Relaxed crystal structures

AuScO (R-3m), relaxed in r2SCAN:
{"group": "R-3m", "cell": {"a": 3.463, "c": 27.138}, "sites": [["Au", "6c", 0, 0, 0.1285], ["Sc", "6c", 0, 0, 0.2832], ["O", "6c", 0, 0, 0.3643]]}

AuScO (P4/nmm), relaxed in r2SCAN:
{"group": "P4/nmm", "origin": 2, "cell": {"a": 3.658, "c": 6.839}, "sites": [["O", "2a", 0.75, 0.25, 0], ["Sc", "2c", 0.25, 0.25, 0.1443], ["Au", "2c", 0.25, 0.25, 0.579]]}

AuScO (P4/nmm), relaxed in r2SCAN:
{"group": "P4/nmm", "origin": 2, "cell": {"a": 3.8, "c": 6.459}, "sites": [["Au", "2a", 0.75, 0.25, 0], ["Sc", "2c", 0.25, 0.25, 0.3592], ["O", "2b", 0.75, 0.25, 0.5]]}

AuScO (P-1), relaxed in r2SCAN:
{"group": "P-1", "cell": {"a": 5.307, "b": 5.3, "c": 44.078, "alpha": 89.41, "beta": 92.49, "gamma": 120.27}, "sites": [["O", "2i", 0.3789, 0.3365, 0.0271], ["O", "2i", 0.6787, 0.0373, 0.0271], ["O", "2i", 0.9783, 0.637, 0.0271], ["O", "2i", 0.3346, 0.0099, 0.0813], ["O", "2i", 0.0346, 0.3101, 0.0813], ["O", "2i", 0.734, 0.7093, 0.0813], ["O", "2i", 0.095, 0.6878, 0.1357], ["O", "2i", 0.3874, 0.3827, 0.1357], ["O", "2i", 0.693, 0.9807, 0.1357], ["O", "2i", 1.0392, 0.3555, 0.1891], ["O", "2i", 0.748, 0.6501, 0.1892], ["O", "2i", 0.4542, 0.064, 0.189], ["Sc", "2i", 0.3363, 0.667, 0.0072], ["Sc", "2i", 0.0197, 0.006, 0.047], ["Sc", "2i", 0.6933, 0.3407, 0.0613], ["Sc", "2i", 0.3769, 0.6798, 0.1015], ["Sc", "2i", 0.0493, 0.0137, 0.1153], ["Sc", "2i", 0.7326, 0.3526, 0.155], ["Sc", "2i", 0.4068, 0.6875, 0.1704], ["Sc", "2i", 0.0898, 0.0262, 0.2053], ["Sc", "2i", 0.7663, 0.3627, 0.2256], ["Au", "2i", 0.779, -0.0747, 0.2604], ["Au", "2i", 0.2332, 0.8177, 0.2589], ["Au", "2i", 0.3349, 0.376, 0.2587], ["Sc", "2i", 0.1508, 1.0382, 0.3143], ["Au", "2i", 0.4738, -0.3033, 0.3168], ["Au", "2i", 0.8024, 0.3842, 0.3109], ["Sc", "2i", 0.7038, 0.5614, 0.3684], ["Au", "2i", 0.3604, -0.0877, 0.369], ["Au", "2i", 0.032, 0.2311, 0.3667], ["Au", "2i", 0.7215, -0.0941, 0.4203], ["Au", "2i", 0.3886, 0.2521, 0.4208], ["Au", "2i", 0.0337, 0.5582, 0.4208], ["Sc", "2i", 0.7208, 0.233, 0.4723], ["Au", "2i", 0.938, 0.1057, 0.5264], ["Au", "2i", 0.3856, 0.5757, 0.4737]]}

AuScO (P-1), relaxed in r2SCAN:
{"group": "P-1", "cell": {"a": 5.199, "b": 5.682, "c": 36.225, "alpha": 84.75, "beta": 92.29, "gamma": 89.99}, "sites": [["O", "2i", 0.8573, 0.328, 0.022], ["O", "2i", 0.6556, 0.8277, 0.0216], ["O", "2i", 0.3179, 0.4409, 0.0543], ["O", "2i", 0.2117, 0.9411, 0.0546], ["O", "2i", 0.8781, 0.5563, 0.0871], ["O", "2i", 0.672, 0.0542, 0.0869], ["O", "2i", 0.3928, 0.6939, 0.1301], ["O", "2i", 0.1787, 0.2127, 0.1311], ["O", "2i", 0.849, 0.8218, 0.1637], ["O", "2i", 0.7482, 0.3263, 0.164], ["O", "2i", 0.3834, 0.9239, 0.1891], ["O", "2i", 0.2242, 0.4189, 0.2011], ["Sc", "2i", 0.0113, 0.6759, 0.0309], ["Sc", "2i", 0.5063, 0.1751, 0.0312], ["Sc", "2i", 0.0214, 0.2068, 0.0776], ["Sc", "2i", 0.5205, 0.707, 0.0777], ["Sc", "2i", 0.5374, 0.0632, 0.1405], ["Sc", "2i", 0.0358, 0.5574, 0.1394], ["Sc", "2i", 0.5566, 0.6035, 0.1862], ["Sc", "2i", 0.0528, 0.0863, 0.1865], ["Sc", "2i", 0.2259, 0.3985, 0.2555], ["Sc", "2i", 0.5865, 0.8485, 0.3317], ["Sc", "2i", 0.9395, 0.3098, 0.3977], ["Sc", "2i", 0.2997, 0.7691, 0.4672], ["Au", "2i", 0.2538, 0.8927, 0.2675], ["Au", "2i", 0.7487, 0.134, 0.2613], ["Au", "2i", 0.732, 0.6296, 0.2635], ["Au", "2i", 0.5815, 0.347, 0.3317], ["Au", "2i", 0.0799, 0.1027, 0.3321], ["Au", "2i", 0.0819, 0.5958, 0.3311], ["Au", "2i", 0.942, 0.808, 0.3984], ["Au", "2i", 0.4391, 0.0592, 0.3992], ["Au", "2i", 0.4375, 0.5602, 0.399], ["Au", "2i", 0.2959, 0.2697, 0.4665], ["Au", "2i", 0.7991, 0.0201, 0.4652], ["Au", "2i", 0.7986, 0.5199, 0.4652]]}

AuScO (P-1), relaxed in r2SCAN:
{"group": "P-1", "cell": {"a": 11.09, "b": 8.324, "c": 6.834, "alpha": 92.01, "beta": 90.11, "gamma": 63.46}, "sites": [["Sc", "2i", 0.0362, 0.1314, 0.3718], ["Sc", "2i", 0.3729, 0.1304, 0.3754], ["Sc", "2i", 0.7118, 0.1222, 0.377], ["Sc", "2i", 0.8816, 0.6098, 0.3475], ["Sc", "2i", 0.2163, 0.6064, 0.3538], ["Sc", "2i", 0.5414, 0.6161, 0.3507], ["O", "2i", 0.2051, 0.1302, 0.5094], ["O", "2i", 0.542, 0.1269, 0.5181], ["O", "2i", 0.8739, 0.1289, 0.5263], ["O", "2i", 0.0448, 0.6191, 0.481], ["O", "2i", 0.3764, 0.621, 0.4991], ["O", "2i", 0.7079, 0.6236, 0.4762], ["Au", "2i", 0.1193, 0.0072, 0.9603], ["Au", "2i", 0.376, -0.0002, 0.9697], ["Au", "2i", 0.1251, 0.3372, 0.0832], ["Au", "2i", 0.3748, 0.3348, 0.0461], ["Au", "2i", 0.6296, 0.3307, -0.0077], ["Au", "2i", 0.8726, 0.3418, 0.0621]]}

AuScO (P-1), relaxed in r2SCAN:
{"group": "P-1", "cell": {"a": 5.504, "b": 5.674, "c": 33.871, "alpha": 89.94, "beta": 87.7, "gamma": 90.08}, "sites": [["O", "2i", 0.8443, 0.3378, 0.0225], ["O", "2i", 0.6446, 0.8379, 0.0225], ["O", "2i", 0.2826, 0.471, 0.0563], ["O", "2i", 0.1894, 0.9711, 0.0564], ["O", "2i", 0.8251, 0.603, 0.0898], ["O", "2i", 0.6303, 0.1031, 0.0898], ["O", "2i", 0.3135, 0.7815, 0.1353], ["O", "2i", 0.1195, 0.2816, 0.1353], ["O", "2i", 0.7542, 0.9145, 0.1687], ["O", "2i", 0.662, 0.4145, 0.1688], ["O", "2i", 0.3104, 0.0539, 0.2024], ["O", "2i", 0.089, 0.5543, 0.2023], ["Sc", "2i", 0.9893, 0.6977, 0.0329], ["Sc", "2i", 0.4941, 0.1977, 0.0329], ["Sc", "2i", 0.9797, 0.2451, 0.0797], ["Sc", "2i", 0.4811, 0.7452, 0.0797], ["Sc", "2i", 0.4646, 0.142, 0.1454], ["Sc", "2i", 0.963, 0.6422, 0.1454], ["Sc", "2i", 0.449, 0.6892, 0.1917], ["Sc", "2i", 0.9562, 0.1895, 0.1918], ["Sc", "2i", 0.3848, 0.1136, 0.2601], ["Sc", "2i", 0.9865, 0.6156, 0.26], ["Sc", "2i", 0.9032, 0.1226, 0.4016], ["Sc", "2i", 0.3983, 0.6244, 0.4015], ["Au", "2i", 0.8828, 0.1222, 0.2725], ["Au", "2i", 0.4823, 0.6203, 0.2725], ["Au", "2i", 0.1693, 0.3725, 0.3328], ["Au", "2i", 0.6673, 0.3749, 0.3388], ["Au", "2i", 0.1651, 0.8727, 0.3336], ["Au", "2i", 0.6647, 0.8749, 0.3382], ["Au", "2i", 0.4001, 0.1241, 0.4022], ["Au", "2i", 0.9013, 0.6231, 0.402], ["Au", "2i", 0.1344, 0.3739, 0.4654], ["Au", "2i", 0.6347, 0.3737, 0.466], ["Au", "2i", 0.1348, 0.8739, 0.4658], ["Au", "2i", 0.6353, 0.8735, 0.4658]]}

AuScO (P-1), relaxed in r2SCAN:
{"group": "P-1", "cell": {"a": 5.349, "b": 5.663, "c": 35.056, "alpha": 89.87, "beta": 88.47, "gamma": 89.67}, "sites": [["O", "2i", 0.8465, 0.3388, 0.0221], ["O", "2i", 0.6455, 0.8388, 0.0221], ["O", "2i", 0.2894, 0.4714, 0.0552], ["O", "2i", 0.1913, 0.9714, 0.0552], ["O", "2i", 0.834, 0.6036, 0.0879], ["O", "2i", 0.636, 0.103, 0.0882], ["O", "2i", 0.3276, 0.783, 0.1324], ["O", "2i", 0.1277, 0.2826, 0.1327], ["O", "2i", 0.7706, 0.9157, 0.1663], ["O", "2i", 0.6719, 0.4146, 0.1653], ["O", "2i", 0.3209, 0.0494, 0.1986], ["O", "2i", 0.1063, 0.5573, 0.1971], ["Sc", "2i", 0.9944, 0.6956, 0.0318], ["Sc", "2i", 0.4956, 0.1954, 0.0319], ["Sc", "2i", 0.9862, 0.248, 0.0786], ["Sc", "2i", 0.4859, 0.7476, 0.0783], ["Sc", "2i", 0.4762, 0.1385, 0.1423], ["Sc", "2i", 0.9754, 0.6422, 0.1418], ["Sc", "2i", 0.4669, 0.6903, 0.1884], ["Sc", "2i", 0.9677, 0.1966, 0.189], ["Sc", "2i", 0.402, 0.1024, 0.2548], ["Sc", "2i", 0.0002, 0.6364, 0.2516], ["Sc", "2i", 0.5277, 0.2476, 0.3983], ["Sc", "2i", 0.8336, 0.7506, 0.4646], ["Au", "2i", 0.9017, 0.1693, 0.2689], ["Au", "2i", 0.5012, 0.618, 0.268], ["Au", "2i", 0.2611, 0.3399, 0.3267], ["Au", "2i", 0.1472, 0.8418, 0.3221], ["Au", "2i", 0.6416, -0.0192, 0.3306], ["Au", "2i", 0.761, 0.4875, 0.3335], ["Au", "2i", 0.524, 0.7443, 0.3985], ["Au", "2i", 0.0115, 0.0027, 0.3968], ["Au", "2i", 0.0358, 0.4982, 0.3996], ["Au", "2i", 0.8485, 0.2479, 0.4669], ["Au", "2i", 0.3377, 0.0003, 0.4659], ["Au", "2i", 0.3421, 0.5005, 0.4664]]}

AuScO (P4/nmm), relaxed in r2SCAN+rVV10:
{"group": "P4/nmm", "origin": 2, "cell": {"a": 3.791, "c": 6.41}, "sites": [["Au", "2a", 0.75, 0.25, 0], ["Sc", "2c", 0.25, 0.25, 0.3585], ["O", "2b", 0.75, 0.25, 0.5]]}

AuScO (P-1), relaxed in r2SCAN+rVV10:
{"group": "P-1", "cell": {"a": 5.367, "b": 5.606, "c": 34.923, "alpha": 92.09, "beta": 92.43, "gamma": 90.07}, "sites": [["O", "2i", 0.8572, 0.3437, 0.0222], ["O", "2i", 0.6551, 0.8437, 0.0222], ["O", "2i", 0.3129, 0.4857, 0.0554], ["O", "2i", 0.2177, 0.9857, 0.0554], ["O", "2i", 0.8734, 0.6266, 0.0883], ["O", "2i", 0.6752, 0.1266, 0.0883], ["O", "2i", 0.3859, 0.8167, 0.133], ["O", "2i", 0.1875, 0.317, 0.133], ["O", "2i", 0.8432, 0.9586, 0.1658], ["O", "2i", 0.748, 0.4589, 0.1659], ["O", "2i", 0.4162, 0.1069, 0.1987], ["O", "2i", 0.1935, 0.6071, 0.1989], ["Sc", "2i", 0.0077, 0.7049, 0.0319], ["Sc", "2i", 0.5097, 0.2049, 0.0319], ["Sc", "2i", 0.022, 0.2671, 0.0788], ["Sc", "2i", 0.5217, 0.7671, 0.0788], ["Sc", "2i", 0.5403, 0.1784, 0.1424], ["Sc", "2i", 0.038, 0.6784, 0.1425], ["Sc", "2i", 0.5506, 0.7407, 0.1891], ["Sc", "2i", 0.0536, 0.2404, 0.189], ["Sc", "2i", 0.5202, 0.1855, 0.2546], ["Sc", "2i", 0.1214, 0.6827, 0.255], ["Sc", "2i", 0.6102, 0.7255, 0.3956], ["Sc", "2i", 0.3417, 0.2424, 0.4664], ["Au", "2i", 0.0223, 0.1918, 0.2677], ["Au", "2i", 0.6266, 0.6942, 0.2678], ["Au", "2i", 0.3362, 0.4576, 0.3254], ["Au", "2i", 0.3316, 0.9563, 0.3251], ["Au", "2i", 0.8342, 0.9618, 0.3319], ["Au", "2i", 0.8383, 0.4629, 0.3316], ["Au", "2i", 0.6121, 0.2257, 0.3952], ["Au", "2i", 0.1299, 0.9764, 0.3999], ["Au", "2i", 0.1302, 0.4756, 0.3999], ["Au", "2i", 0.3421, 0.7421, 0.4659], ["Au", "2i", 0.8261, 0.9916, 0.4654], ["Au", "2i", 0.8264, 0.4931, 0.4654]]}

AuScO (P-1), relaxed in r2SCAN:
{"group": "P-1", "cell": {"a": 5.24, "b": 5.704, "c": 39.042, "alpha": 87.04, "beta": 85.04, "gamma": 89.9}, "sites": [["O", "2i", 0.5522, 0.25, 0], ["O", "2i", 0.0809, 0.3713, 0.03], ["O", "2i", 0.8806, 0.8713, 0.03], ["O", "2i", 0.5559, 0.5378, 0.0704], ["O", "2i", 0.3536, 0.0376, 0.0704], ["O", "2i", -0.0114, 0.6607, 0.1007], ["O", "2i", 0.8824, 0.16, 0.1008], ["O", "2i", 0.5216, 0.7841, 0.1298], ["O", "2i", 0.3117, 0.2832, 0.1298], ["O", "2i", -0.0024, 0.9483, 0.1719], ["O", "2i", 0.7846, 0.4514, 0.1712], ["O", "2i", 0.4259, 0.0702, 0.197], ["O", "2i", 0.3245, 0.5709, 0.1968], ["Sc", "2i", 0.2374, 0.0211, 0.0214], ["Sc", "2i", 0.7349, 0.5211, 0.0214], ["Sc", "2i", 0.7021, 0.8894, 0.0789], ["Sc", "2i", 0.197, 0.3896, 0.079], ["Sc", "2i", 0.6693, 0.4306, 0.1219], ["Sc", "2i", 0.1738, 0.9312, 0.1219], ["Sc", "2i", 0.1226, 0.3012, 0.1781], ["Sc", "2i", 0.6472, 0.7986, 0.1779], ["Sc", "2i", 0.1603, 0.8381, 0.2229], ["Sc", "2i", 0.5389, 0.3348, 0.2255], ["Sc", "2i", 0.2742, 0.3031, 0.347], ["Sc", "2i", 0.9118, 0.7824, 0.4058], ["Sc", "2i", 0.1718, 0.2607, 0.4687], ["Au", "2i", 0.9751, 0.2278, 0.2562], ["Au", "2i", 0.7105, 0.7149, 0.2578], ["Au", "2i", 0.4365, 0.0779, 0.2872], ["Au", "2i", 0.2054, 0.5881, 0.2869], ["Au", "2i", 0.2793, 0.8042, 0.3476], ["Au", "2i", 0.7874, 0.0585, 0.3407], ["Au", "2i", 0.7863, 0.5602, 0.3411], ["Au", "2i", 0.913, 0.282, 0.4062], ["Au", "2i", 0.4084, 0.0322, 0.4077], ["Au", "2i", 0.4112, 0.5297, 0.4075], ["Au", "2i", 0.1675, 0.7603, 0.4691], ["Au", "2i", 0.6793, 0.0087, 0.469], ["Au", "2i", 0.6806, 0.5124, 0.469]]}

AuScO (P-1), relaxed in r2SCAN:
{"group": "P-1", "cell": {"a": 5.296, "b": 5.616, "c": 39.01, "alpha": 86.81, "beta": 84.95, "gamma": 89.72}, "sites": [["O", "2i", 0.5493, 0.2499, 0.0001], ["O", "2i", 0.0814, 0.3722, 0.0301], ["O", "2i", 0.8801, 0.8719, 0.0301], ["O", "2i", 0.5561, 0.5352, 0.0704], ["O", "2i", 0.3529, 0.0351, 0.0705], ["O", "2i", -0.0148, 0.6586, 0.1011], ["O", "2i", 0.885, 0.1579, 0.1008], ["O", "2i", 0.5205, 0.7819, 0.1301], ["O", "2i", 0.3111, 0.2829, 0.1299], ["O", "2i", -0.0032, 0.9465, 0.1723], ["O", "2i", 0.7805, 0.4425, 0.1714], ["O", "2i", 0.4202, 0.0662, 0.1967], ["O", "2i", 0.3283, 0.5682, 0.1985], ["Sc", "2i", 0.2365, 0.019, 0.0215], ["Sc", "2i", 0.7352, 0.5191, 0.0214], ["Sc", "2i", 0.701, 0.8893, 0.0791], ["Sc", "2i", 0.1976, 0.3898, 0.079], ["Sc", "2i", 0.6682, 0.4263, 0.1219], ["Sc", "2i", 0.1734, 0.9277, 0.1223], ["Sc", "2i", 0.1234, 0.3022, 0.1782], ["Sc", "2i", 0.6494, 0.7953, 0.1783], ["Sc", "2i", 0.1635, 0.8356, 0.2257], ["Sc", "2i", 0.5467, 0.3193, 0.2248], ["Sc", "2i", -0.1017, 0.9538, 0.3162], ["Sc", "2i", 0.3175, 0.4039, 0.3753], ["Sc", "2i", 0.9939, 0.8837, 0.4367], ["Au", "2i", -0.0124, 0.2718, 0.2554], ["Au", "2i", 0.6937, 0.7373, 0.2556], ["Au", "2i", 0.4095, 0.0859, 0.291], ["Au", "2i", 0.2279, 0.5863, 0.2963], ["Au", "2i", 0.7076, 0.4421, 0.3184], ["Au", "2i", 0.3309, 0.9059, 0.3613], ["Au", "2i", 0.8323, 0.1635, 0.3785], ["Au", "2i", 0.826, 0.6635, 0.3776], ["Au", "2i", 0.9913, 0.3836, 0.4395], ["Au", "2i", 0.4725, 0.1346, 0.437], ["Au", "2i", 0.4695, 0.6365, 0.4368], ["Au", "2i", 0.2485, 0.8818, 0.5011], ["Au", "2i", 0.2477, 0.3755, 0.5031]]}

AuScO (Pbam), relaxed in r2SCAN:
{"group": "Pbam", "cell": {"a": 5.052, "b": 9.625, "c": 22.242}, "sites": [["Au", "8i", 0.2055, 0.1112, 0.2012], ["Au", "8i", 0.2083, 0.3645, 0.1335], ["Au", "8i", 0.2195, 0.1166, 0.0656], ["Sc", "4g", 0.2277, 0.3703, 0], ["Sc", "4h", 0.15, 0.8497, 0.5], ["Sc", "8i", 0.1794, 0.3605, 0.2744], ["Sc", "8i", 0.2475, 0.6431, 0.3855], ["O", "4e", 0, 0, 0.4368], ["O", "4f", 0, 0.5, 0.3365], ["O", "8i", 0.0408, 0.786, 0.3287], ["O", "8i", 0.0487, 0.2915, 0.4422]]}

AuScO (Pbam), relaxed in r2SCAN+rVV10:
{"group": "Pbam", "cell": {"a": 5.031, "b": 9.586, "c": 22.154}, "sites": [["Au", "8i", 0.2038, 0.1114, 0.2004], ["Au", "8i", 0.206, 0.3646, 0.1332], ["Au", "8i", 0.2168, 0.1164, 0.0655], ["Sc", "4g", 0.2253, 0.3701, 0], ["Sc", "4h", 0.15, 0.8498, 0.5], ["Sc", "8i", 0.1797, 0.3607, 0.2737], ["Sc", "8i", 0.2476, 0.6426, 0.3852], ["O", "4e", 0, 0, 0.4366], ["O", "4f", 0, 0.5, 0.336], ["O", "8i", 0.0408, 0.7864, 0.3283], ["O", "8i", 0.0487, 0.2922, 0.442]]}
